Relaxed structures from a DFT study of Sb on Ge's site at the perfect screw dislocation in Ge (Fd-3m)

They can include metastable forms and reference structures, such as a clean host or a free molecule. Learned potentials proposed many of the starting structures, and made any amorphous part.

The defect in the dipole's cell (Ge575Sb, charge +1), relaxed in r2SCAN:
576
Lattice="21.2816 -19.7002 2.0054 20.7081 19.7002 -2.014 0 0 16.0607" pbc="T T T"
Ge 30.171 10.255 -1.002
Ge 27.837 9.485 -0.772
Ge 13.868 6.901 -0.66
Ge 13.873 9.359 -0.726
Ge 25.52 6.197 -0.559
Ge 16.19 10.203 -0.584
Ge 23.175 10.287 -0.566
Ge 25.487 13.592 -0.606
Ge 18.554 6.138 -0.488
Ge 20.868 6.983 -0.477
Ge 20.858 9.443 -0.522
Ge 16.19 12.664 -0.549
Ge 23.168 12.749 -0.514
Ge 18.504 13.506 -0.472
Ge 18.586 3.68 -0.342
Ge 18.481 15.965 -0.336
Ge 20.786 16.822 -0.314
Ge 20.722 19.277 -0.057
Ge 14.19 -0.475 0.049
Ge 16.447 0.379 -0.033
Ge 40.819 0.406 0.002
Ge 5.84 0.471 0.084
Ge 25.745 -3.665 0.411
Ge 14.115 -2.938 0.373
Ge 29.972 0.645 0.405
Ge 5.716 2.919 0.373
Ge 36.095 3.641 0.402
Ge 33.77 2.809 0.539
Ge 28.065 -2.819 0.562
Ge 8.049 3.668 0.629
Ge 11.826 -6.294 0.747
Ge 11.836 -3.875 0.668
Ge 8.047 6.147 0.732
Ge 30.46 -6.98 0.874
Ge 31.348 6.979 0.884
Ge 10.361 9.414 1.011
Ge 31.358 9.44 0.954
Ge 9.472 -6.984 1.085
Ge 10.361 6.947 1.091
Ge 32.779 -6.188 1.232
Ge 28.99 6.302 1.226
Ge 12.698 10.184 1.236
Ge 28.971 3.886 1.32
Ge 26.675 10.294 1.287
Ge 26.674 12.761 1.348
Ge 32.787 -3.71 1.359
Ge 7.065 -2.774 1.439
Ge 12.754 2.797 1.404
Ge 15.052 6.104 1.397
Ge 17.364 9.4 1.441
Ge 24.349 9.474 1.424
Ge 15.016 13.478 1.446
Ge 15.072 3.643 1.55
Ge 22.04 6.169 1.538
Ge 17.372 6.941 1.492
Ge 24.355 7.015 1.459
Ge 19.68 10.243 1.485
Ge 19.671 12.701 1.529
Ge 21.984 13.546 1.519
Ge 4.751 -3.64 1.563
Ge 35.117 -2.945 1.589
Ge 26.699 2.924 1.596
Ge 10.755 -0.568 1.673
Ge 19.759 2.857 1.702
Ge 22.065 3.709 1.679
Ge 21.952 16.003 1.663
Ge 35.013 -0.5 1.913
Ge 26.615 0.459 1.924
Ge 17.539 -0.454 2.036
Ge 24.36 -0.399 2
Ge 2.295 0.44 1.987
Ge 12.972 0.369 1.964
Ge 19.839 0.404 1.982
Ge 37.324 0.379 1.99
Ge 6.976 -0.34 2.115
Ge 20.045 -16.839 2.274
Ge 22.35 -15.983 2.296
Ge 22.232 -3.7 2.304
Ge 17.594 -2.911 2.278
Ge 24.536 -2.845 2.349
Ge 22.322 -13.525 2.433
Ge 19.953 -7 2.439
Ge 22.267 -6.157 2.45
Ge 15.287 -3.755 2.383
Ge 37.264 2.827 2.36
Ge 4.546 3.74 2.387
Ge 17.664 -12.759 2.477
Ge 24.637 -12.686 2.51
Ge 17.65 -10.299 2.529
Ge 24.633 -10.226 2.544
Ge 19.967 -9.459 2.484
Ge 15.301 -6.211 2.523
Ge 15.342 -13.593 2.571
Ge 26.952 -6.925 2.621
Ge 10.626 -2.892 2.614
Ge 12.985 -9.493 2.737
Ge 26.95 -9.383 2.686
Ge 12.988 -7.043 2.742
Ge 29.305 -3.657 2.697
Ge 32.545 3.657 2.682
Ge 29.291 -6.132 2.815
Ge 9.202 3.005 2.763
Ge 32.545 6.125 2.81
Ge 9.105 0.596 3.047
Ge 30.073 0.622 3.018
Ge 30.173 10.271 3.021
Ge 33.987 -7.064 3.238
Ge 8.299 -6.128 3.164
Ge 30.191 3.035 3.239
Ge 11.551 6.11 3.17
Ge 8.316 -3.654 3.283
Ge 11.554 3.64 3.315
Ge 27.836 7.035 3.297
Ge 13.868 9.39 3.296
Ge 27.841 9.492 3.278
Ge 31.611 -2.893 3.365
Ge 13.875 6.926 3.363
Ge 16.192 10.21 3.432
Ge 23.172 10.279 3.448
Ge 25.484 13.579 3.396
Ge 18.546 6.13 3.525
Ge 25.518 6.206 3.466
Ge 20.862 6.976 3.534
Ge 20.855 9.435 3.49
Ge 16.186 12.668 3.465
Ge 23.166 12.738 3.497
Ge 18.5 13.513 3.544
Ge 36.289 -3.763 3.595
Ge 3.547 -2.837 3.631
Ge 16.264 2.817 3.617
Ge 25.533 3.748 3.597
Ge 38.595 -2.913 3.694
Ge 23.23 2.895 3.711
Ge 18.575 3.67 3.67
Ge 18.477 15.973 3.683
Ge 20.781 16.826 3.707
Ge 38.549 -0.456 3.941
Ge 27.942 -0.346 3.882
Ge 3.382 -0.393 3.983
Ge 20.996 -0.422 4.023
Ge 16.309 0.371 3.989
Ge 23.275 0.441 3.994
Ge 33.966 0.379 4.022
Ge 40.846 0.403 3.99
Ge 20.703 19.279 3.987
Ge 13.99 -0.49 4.099
Ge 5.64 0.459 4.065
Ge 23.524 -16.808 4.276
Ge 18.87 -16.025 4.319
Ge 18.761 -3.732 4.303
Ge 21.066 -2.877 4.279
Ge 31.757 -0.573 4.317
Ge 18.789 -6.189 4.44
Ge 25.736 -3.645 4.423
Ge 14.113 -2.938 4.388
Ge 5.714 2.921 4.39
Ge 36.073 3.65 4.431
Ge 18.836 -13.565 4.463
Ge 25.808 -13.504 4.52
Ge 21.152 -12.72 4.452
Ge 21.141 -10.259 4.494
Ge 23.46 -9.418 4.536
Ge 16.475 -7.028 4.518
Ge 23.45 -6.956 4.484
Ge 28.052 -2.782 4.543
Ge 14.168 -12.781 4.628
Ge 16.481 -9.487 4.553
Ge 25.77 -6.112 4.581
Ge 11.78 -3.686 4.644
Ge 33.755 2.807 4.582
Ge 28.129 -12.69 4.695
Ge 14.165 -10.326 4.694
Ge 28.129 -10.233 4.709
Ge 11.781 -6.165 4.749
Ge 7.993 3.857 4.685
Ge 8.002 6.277 4.763
Ge 30.466 -6.991 4.891
Ge 31.354 6.96 4.889
Ge 30.458 -9.452 4.964
Ge 10.366 9.423 5.025
Ge 31.355 9.426 4.964
Ge 9.466 -6.963 5.112
Ge 10.357 6.962 5.099
Ge 32.821 -6.303 5.225
Ge 32.835 -3.882 5.302
Ge 29.036 6.17 5.252
Ge 12.696 10.2 5.278
Ge 26.656 10.322 5.304
Ge 7.075 -2.816 5.42
Ge 29.03 3.695 5.363
Ge 15.052 6.087 5.411
Ge 24.342 9.475 5.442
Ge 26.656 12.776 5.369
Ge 12.765 2.758 5.452
Ge 17.371 6.935 5.509
Ge 24.344 7.015 5.478
Ge 17.365 9.397 5.455
Ge 19.683 10.241 5.498
Ge 19.676 12.701 5.54
Ge 15.019 13.478 5.468
Ge 21.992 13.549 5.531
Ge 4.757 -3.661 5.563
Ge 35.112 -2.941 5.6
Ge 26.703 2.927 5.61
Ge 15.081 3.62 5.57
Ge 22.031 6.173 5.553
Ge 9.073 0.549 5.688
Ge 19.751 2.859 5.714
Ge 22.055 3.716 5.692
Ge 21.964 16.009 5.674
Ge 35.191 -0.478 5.927
Ge 26.807 0.477 5.9
Ge 17.532 -0.457 6.002
Ge 6.858 -0.388 5.979
Ge 24.495 -0.39 6.006
Ge 19.814 0.404 5.972
Ge 37.449 0.378 6.006
Ge 12.855 0.324 6.128
Ge 2.294 0.437 6.055
Ge 20.052 -16.844 6.285
Ge 22.357 -15.993 6.307
Ge 22.241 -3.691 6.323
Ge 17.586 -2.911 6.284
Ge 22.329 -13.534 6.447
Ge 15.282 -3.76 6.402
Ge 24.552 -2.837 6.373
Ge 37.283 2.822 6.361
Ge 4.543 3.739 6.4
Ge 17.661 -12.753 6.496
Ge 24.643 -12.693 6.525
Ge 17.651 -10.293 6.546
Ge 19.969 -9.453 6.503
Ge 19.958 -6.995 6.459
Ge 15.3 -6.217 6.53
Ge 22.274 -6.15 6.467
Ge 15.342 -13.59 6.599
Ge 24.632 -10.234 6.558
Ge 26.947 -6.956 6.627
Ge 9.203 2.872 6.63
Ge 12.979 -9.493 6.721
Ge 26.958 -9.421 6.693
Ge 12.978 -7.033 6.706
Ge 29.267 -3.67 6.674
Ge 32.507 3.645 6.714
Ge 29.271 -6.14 6.819
Ge 10.627 -3.021 6.778
Ge 32.525 6.12 6.833
Ge 31.723 -0.62 6.952
Ge 30.171 10.257 7.03
Ge 10.726 -0.612 7.062
Ge 8.278 -6.123 7.19
Ge 31.619 -3.032 7.221
Ge 11.53 6.105 7.177
Ge 33.983 -7.045 7.291
Ge 8.276 -3.655 7.332
Ge 11.513 3.632 7.298
Ge 27.829 7.04 7.258
Ge 13.875 9.356 7.303
Ge 27.836 9.489 7.261
Ge 30.195 2.894 7.379
Ge 13.869 6.898 7.37
Ge 16.19 10.203 7.447
Ge 25.487 13.593 7.426
Ge 18.554 6.138 7.543
Ge 25.519 6.2 7.473
Ge 20.858 9.443 7.509
Ge 23.174 10.288 7.466
Ge 16.191 12.664 7.479
Ge 23.167 12.749 7.517
Ge 36.287 -3.765 7.598
Ge 3.569 -2.841 7.637
Ge 16.281 2.825 7.645
Ge 25.53 3.742 7.614
Ge 20.867 6.984 7.555
Ge 18.505 13.506 7.558
Ge 38.59 -2.912 7.718
Ge 23.224 2.894 7.717
Ge 18.586 3.681 7.69
Ge 18.481 15.964 7.693
Ge 20.786 16.822 7.717
Ge 33.852 0.329 7.874
Ge 38.545 -0.459 7.995
Ge 3.524 -0.393 8.006
Ge 20.975 -0.422 8.012
Ge 27.833 -0.391 8.021
Ge 16.447 0.379 7.999
Ge 23.273 0.438 7.96
Ge 40.823 0.406 8.03
Ge 20.725 19.277 7.971
Ge 14.19 -0.474 8.08
Ge 5.842 0.471 8.114
Ge 23.518 -16.806 8.302
Ge 18.878 -16.02 8.328
Ge 18.753 -3.727 8.315
Ge 21.059 -2.875 8.29
Ge 30.046 0.56 8.279
Ge 25.742 -3.668 8.438
Ge 14.115 -2.938 8.404
Ge 5.716 2.919 8.403
Ge 36.077 3.628 8.429
Ge 18.842 -13.563 8.474
Ge 25.81 -13.503 8.545
Ge 21.156 -12.72 8.462
Ge 21.143 -10.262 8.507
Ge 23.46 -9.422 8.55
Ge 16.465 -7.029 8.535
Ge 23.448 -6.963 8.499
Ge 18.78 -6.186 8.454
Ge 14.15 -12.771 8.646
Ge 16.474 -9.488 8.569
Ge 25.768 -6.13 8.591
Ge 28.059 -2.819 8.575
Ge 33.762 2.762 8.554
Ge 14.146 -10.303 8.707
Ge 11.836 -3.875 8.699
Ge 8.049 3.668 8.659
Ge 28.124 -12.669 8.762
Ge 28.125 -10.216 8.754
Ge 11.826 -6.294 8.778
Ge 8.047 6.147 8.762
Ge 30.462 -6.981 8.896
Ge 31.349 6.976 8.911
Ge 30.462 -9.448 8.98
Ge 10.36 9.414 9.039
Ge 31.358 9.437 8.984
Ge 9.472 -6.983 9.116
Ge 10.361 6.947 9.121
Ge 32.782 -6.195 9.248
Ge 28.995 6.287 9.249
Ge 32.796 -3.722 9.328
Ge 28.984 3.867 9.331
Ge 12.699 10.181 9.264
Ge 26.675 10.294 9.32
Ge 12.754 2.797 9.435
Ge 15.052 6.105 9.429
Ge 26.674 12.762 9.38
Ge 7.065 -2.774 9.47
Ge 17.371 6.941 9.524
Ge 24.354 7.016 9.491
Ge 17.364 9.4 9.472
Ge 24.349 9.475 9.456
Ge 19.68 10.243 9.516
Ge 15.015 13.477 9.475
Ge 21.983 13.546 9.55
Ge 4.75 -3.64 9.594
Ge 35.117 -2.945 9.611
Ge 26.707 2.923 9.621
Ge 15.072 3.644 9.581
Ge 22.04 6.17 9.57
Ge 19.671 12.701 9.56
Ge 10.755 -0.567 9.704
Ge 19.759 2.858 9.734
Ge 22.064 3.71 9.71
Ge 21.952 16.003 9.694
Ge 35.016 -0.493 9.882
Ge 26.627 0.458 9.942
Ge 24.37 -0.398 10.026
Ge 2.297 0.439 10.017
Ge 12.971 0.369 9.995
Ge 19.839 0.404 10.015
Ge 37.327 0.379 10.005
Ge 17.539 -0.454 10.068
Ge 6.975 -0.34 10.146
Ge 20.045 -16.839 10.303
Ge 22.35 -15.984 10.327
Ge 22.232 -3.701 10.333
Ge 17.594 -2.911 10.309
Ge 15.287 -3.755 10.414
Ge 24.537 -2.845 10.376
Ge 37.263 2.826 10.382
Ge 4.547 3.739 10.417
Ge 22.322 -13.526 10.463
Ge 17.658 -12.764 10.506
Ge 24.636 -12.687 10.54
Ge 19.966 -9.461 10.514
Ge 19.953 -7.001 10.469
Ge 22.267 -6.158 10.479
Ge 15.337 -13.604 10.599
Ge 17.648 -10.303 10.559
Ge 24.632 -10.227 10.574
Ge 26.95 -6.93 10.648
Ge 15.301 -6.212 10.554
Ge 10.626 -2.892 10.645
Ge 26.949 -9.387 10.715
Ge 29.294 -3.67 10.706
Ge 32.548 3.648 10.688
Ge 12.985 -9.494 10.767
Ge 12.988 -7.044 10.772
Ge 29.289 -6.142 10.838
Ge 9.201 3.006 10.793
Ge 32.545 6.117 10.836
Ge 30.067 0.611 10.899
Ge 30.174 10.269 11.05
Ge 9.104 0.596 11.078
Ge 8.299 -6.128 11.195
Ge 30.2 3.011 11.248
Ge 11.55 6.111 11.2
Ge 33.987 -7.067 11.257
Ge 8.316 -3.654 11.314
Ge 31.62 -2.958 11.346
Ge 11.553 3.641 11.345
Ge 27.841 7.025 11.32
Ge 13.866 9.394 11.328
Ge 27.844 9.485 11.306
Ge 13.873 6.929 11.394
Ge 25.483 13.58 11.427
Ge 25.521 6.204 11.495
Ge 20.854 9.436 11.521
Ge 16.191 10.211 11.464
Ge 23.171 10.279 11.479
Ge 16.184 12.67 11.496
Ge 23.166 12.739 11.528
Ge 36.288 -3.763 11.616
Ge 16.263 2.817 11.648
Ge 25.537 3.746 11.622
Ge 18.546 6.13 11.556
Ge 20.862 6.977 11.565
Ge 18.498 13.514 11.575
Ge 38.595 -2.914 11.723
Ge 3.546 -2.836 11.662
Ge 23.234 2.894 11.74
Ge 18.575 3.67 11.701
Ge 18.475 15.974 11.713
Ge 20.779 16.826 11.738
Ge 27.969 -0.349 11.89
Ge 38.55 -0.456 11.958
Ge 3.381 -0.393 12.015
Ge 16.308 0.371 12.02
Ge 23.284 0.44 12.022
Ge 34.017 0.398 12.015
Ge 40.848 0.403 12.017
Ge 20.699 19.28 12.018
Ge 31.811 -0.595 12.08
Ge 13.989 -0.49 12.13
Ge 21.002 -0.422 12.053
Ge 5.639 0.459 12.097
Ge 23.525 -16.808 12.306
Ge 18.868 -16.025 12.347
Ge 18.762 -3.732 12.333
Ge 21.068 -2.877 12.309
Ge 25.736 -3.646 12.45
Ge 14.112 -2.938 12.418
Ge 5.714 2.921 12.421
Ge 18.835 -13.565 12.492
Ge 21.152 -12.721 12.482
Ge 21.14 -10.26 12.524
Ge 16.475 -7.029 12.549
Ge 23.449 -6.957 12.513
Ge 18.789 -6.19 12.471
Ge 36.076 3.651 12.458
Ge 25.808 -13.504 12.55
Ge 16.48 -9.488 12.583
Ge 23.46 -9.419 12.566
Ge 25.77 -6.114 12.609
Ge 28.056 -2.785 12.558
Ge 33.753 2.816 12.6
Ge 14.167 -12.784 12.656
Ge 28.13 -12.691 12.725
Ge 14.164 -10.329 12.723
Ge 28.128 -10.234 12.739
Ge 11.779 -3.687 12.675
Ge 7.993 3.858 12.716
Ge 11.781 -6.166 12.779
Ge 8.002 6.277 12.794
Ge 30.463 -6.993 12.918
Ge 31.355 6.956 12.914
Ge 30.458 -9.455 12.994
Ge 31.356 9.423 12.993
Ge 9.466 -6.965 13.142
Ge 10.357 6.964 13.13
Ge 10.364 9.425 13.056
Ge 32.823 -6.316 13.248
Ge 32.843 -3.894 13.312
Ge 29.041 6.157 13.276
Ge 12.693 10.206 13.311
Ge 26.657 10.318 13.332
Ge 29.037 3.676 13.38
Ge 15.051 6.088 13.441
Ge 26.657 12.774 13.398
Ge 7.075 -2.816 13.451
Ge 12.764 2.758 13.482
Ge 17.37 6.935 13.539
Ge 24.346 7.014 13.506
Ge 17.364 9.397 13.486
Ge 24.343 9.473 13.472
Ge 19.683 10.241 13.529
Ge 15.017 13.48 13.5
Ge 4.756 -3.66 13.595
Ge 35.117 -2.947 13.629
Ge 26.706 2.924 13.637
Ge 15.08 3.621 13.6
Ge 22.033 6.173 13.583
Ge 19.675 12.702 13.57
Ge 21.991 13.55 13.561
Ge 9.073 0.55 13.719
Ge 19.752 2.858 13.744
Ge 22.057 3.715 13.721
Ge 21.963 16.01 13.704
Ge 35.212 -0.48 13.933
Ge 26.83 0.476 13.917
Ge 17.534 -0.457 14.032
Ge 6.858 -0.388 14.009
Ge 24.511 -0.391 14.033
Ge 19.817 0.403 14.001
Ge 37.467 0.382 14.03
Ge 2.291 0.437 14.086
Ge 12.854 0.324 14.158
Ge 20.052 -16.844 14.313
Ge 22.357 -15.994 14.337
Ge 17.586 -2.911 14.314
Ge 15.282 -3.76 14.432
Ge 22.244 -3.69 14.352
Ge 24.557 -2.837 14.403
Ge 37.286 2.825 14.389
Ge 4.543 3.739 14.43
Ge 22.328 -13.535 14.476
Ge 17.661 -12.753 14.525
Ge 19.969 -9.453 14.533
Ge 19.959 -6.994 14.489
Ge 22.275 -6.15 14.497
Ge 15.341 -13.589 14.627
Ge 24.642 -12.695 14.555
Ge 17.651 -10.293 14.576
Ge 24.629 -10.237 14.589
Ge 15.3 -6.218 14.56
Ge 12.979 -9.494 14.75
Ge 26.955 -9.427 14.723
Ge 12.978 -7.034 14.736
Ge 26.939 -6.963 14.658
Ge 29.234 -3.69 14.704
Ge 9.203 2.873 14.66
Ge 32.508 3.648 14.745
Ge 10.627 -3.021 14.808
Ge 29.264 -6.158 14.852
Sb 31.693 -0.577 14.917
Ge 32.522 6.125 14.863
Ge 10.726 -0.612 15.093
Ge 8.278 -6.124 15.22
Ge 11.53 6.106 15.207
Ge 33.978 -7.036 15.328
Ge 31.605 -3.161 15.265
Ge 11.513 3.633 15.328
Ge 27.831 7.034 15.284
Ge 8.276 -3.656 15.362
Ge 30.188 2.925 15.43
Ge 36.285 -3.763 15.634
Ge 25.532 3.74 15.643
Ge 38.588 -2.911 15.749
Ge 3.568 -2.84 15.667
Ge 16.282 2.824 15.674
Ge 23.225 2.893 15.746
Ge 33.982 0.392 15.931
Ge 38.538 -0.458 16.033
Ge 3.522 -0.392 16.037
Ge 20.979 -0.422 16.04
Ge 23.279 0.436 15.986
Ge 27.819 -0.393 16.064
Ge 23.517 -16.806 16.332
Ge 18.755 -3.727 16.344
Ge 21.061 -2.876 16.32
Ge 18.882 -16.018 16.358
Ge 18.843 -13.561 16.503
Ge 21.157 -12.719 16.492
Ge 21.144 -10.261 16.538
Ge 23.449 -6.962 16.53
Ge 18.781 -6.186 16.484
Ge 25.81 -13.503 16.576
Ge 16.474 -9.488 16.6
Ge 23.461 -9.421 16.58
Ge 16.465 -7.029 16.565
Ge 25.769 -6.128 16.624
Ge 14.15 -12.771 16.676
Ge 14.146 -10.302 16.737
Ge 28.124 -12.669 16.793
Ge 28.124 -10.216 16.786
Ge 30.462 -9.447 17.013
